Relaxed crystal structures

K2Mg3SiAs4 (C222), relaxed in r2SCAN+rVV10:
{"group": "C222", "cell": {"a": 6.022, "b": 14.05, "c": 6.024}, "sites": [["K", "4k", 0.25, 0.25, 0.2589], ["Mg", "2a", 0, 0, 0], ["Mg", "2b", 0, 0.5, 0], ["Mg", "2c", 0.5, 0, 0.5], ["Si", "2d", 0, 0, 0.5], ["As", "8l", 0.2265, 0.1055, 0.7269]]}

YMgAsS (P3m1), relaxed in r2SCAN+rVV10:
{"group": "P3m1", "cell": {"a": 4.099, "c": 6.674}, "sites": [["Y", "1a", 0, 0, 0], ["As", "1b", "1/3", "2/3", 0.2572], ["Mg", "1c", "2/3", "1/3", 0.4275], ["S", "1c", "2/3", "1/3", 0.7909]]}

MgSi7As2 (I-4m2), relaxed in r2SCAN+rVV10:
{"group": "I-4m2", "cell": {"a": 3.874, "c": 28.384}, "sites": [["Mg", "2a", 0, 0, 0], ["As", "4f", 0, 0.5, 0.059], ["Si", "4e", 0, 0, 0.6077], ["Si", "4f", 0, 0.5, 0.8452], ["Si", "4e", 0, 0, 0.2024], ["Si", "2c", 0, 0.5, 0.25]]}

YMgAsSe (Pmmn), relaxed in r2SCAN+rVV10:
{"group": "Pmmn", "origin": 2, "cell": {"a": 4.022, "b": 5.718, "c": 7.926}, "sites": [["Y", "2a", 0.25, 0.25, 0.1253], ["As", "2b", 0.25, 0.75, 0.1307], ["Mg", "2a", 0.25, 0.25, 0.6379], ["Se", "2b", 0.25, 0.75, 0.6088]]}

YMgCuAs2 (P3m1), relaxed in r2SCAN+rVV10:
{"group": "P3m1", "cell": {"a": 4.141, "c": 6.847}, "sites": [["Y", "1a", 0, 0, 0], ["As", "1b", "1/3", "2/3", 0.2593], ["Mg", "1c", "2/3", "1/3", 0.4007], ["Cu", "1b", "1/3", "2/3", 0.667], ["As", "1c", "2/3", "1/3", 0.7714]]}

BaMgAsF (P4/nmm), relaxed in r2SCAN+rVV10:
{"group": "P4/nmm", "origin": 2, "cell": {"a": 4.383, "c": 9.519}, "sites": [["F", "2a", 0.75, 0.25, 0], ["Mg", "2b", 0.75, 0.25, 0.5], ["Ba", "2c", 0.25, 0.25, 0.1541], ["As", "2c", 0.25, 0.25, 0.6615]]}

Sr3MgAs2F4 (R3m), relaxed in r2SCAN+rVV10:
{"group": "R3m", "cell": {"a": 4.196, "c": 38.937}, "sites": [["Sr", "3a", 0, 0, 0], ["Sr", "3a", 0, 0, 0.249], ["Sr", "3a", 0, 0, 0.7511], ["F", "3a", 0, 0, 0.0632], ["F", "3a", 0, 0, 0.9364], ["F", "3a", 0, 0, 0.3131], ["F", "3a", 0, 0, 0.6869], ["As", "3a", 0, 0, 0.4666], ["As", "3a", 0, 0, 0.5314], ["Mg", "3a", 0, 0, 0.1634]]}

Y2Mg3As2N2 (R-3m), relaxed in r2SCAN+rVV10:
{"group": "R-3m", "cell": {"a": 3.82, "c": 37.119}, "sites": [["Mg", "3a", 0, 0, 0], ["As", "6c", 0, 0, 0.2906], ["Y", "6c", 0, 0, 0.4193], ["N", "6c", 0, 0, 0.1306], ["Mg", "6c", 0, 0, 0.1885]]}

Y2Mg3As2P2 (Pm), relaxed in r2SCAN+rVV10:
{"group": "Pm", "cell": {"a": 7.337, "b": 4.154, "c": 6.847, "beta": 89.95}, "sites": [["Y", "1a", 0, 0, 0], ["Y", "1b", 0.5228, 0.5, 0.0246], ["As", "1a", 0.3523, 0, 0.2836], ["As", "1b", 0.8502, 0.5, 0.2559], ["Mg", "1a", 0.711, 0, 0.4374], ["Mg", "1b", 0.1639, 0.5, 0.4157], ["Mg", "1a", 0.3584, 0, 0.6731], ["P", "1a", 0.6741, 0, 0.803], ["P", "1b", 0.1889, 0.5, 0.7928]]}

SrMgAsF (P4/nmm), relaxed in r2SCAN+rVV10:
{"group": "P4/nmm", "origin": 2, "cell": {"a": 4.247, "c": 9.079}, "sites": [["F", "2a", 0.75, 0.25, 0], ["Mg", "2b", 0.75, 0.25, 0.5], ["Sr", "2c", 0.25, 0.25, 0.1432], ["As", "2c", 0.25, 0.25, 0.6753]]}

BaMgAsF (R-3m), relaxed in r2SCAN+rVV10:
{"group": "R-3m", "cell": {"a": 4.425, "c": 33.937}, "sites": [["Ba", "6c", 0, 0, 0.3857], ["F", "6c", 0, 0, 0.3074], ["As", "6c", 0, 0, 0.115], ["Mg", "6c", 0, 0, 0.1947]]}

BaMgAsF (P63mc), relaxed in r2SCAN+rVV10:
{"group": "P6_3mc", "cell": {"a": 4.461, "c": 11.268}, "sites": [["Mg", "2a", 0, 0, 0], ["F", "2a", 0, 0, 0.1738], ["Ba", "2b", "1/3", "2/3", 0.2498], ["As", "2b", "1/3", "2/3", 0.9399]]}
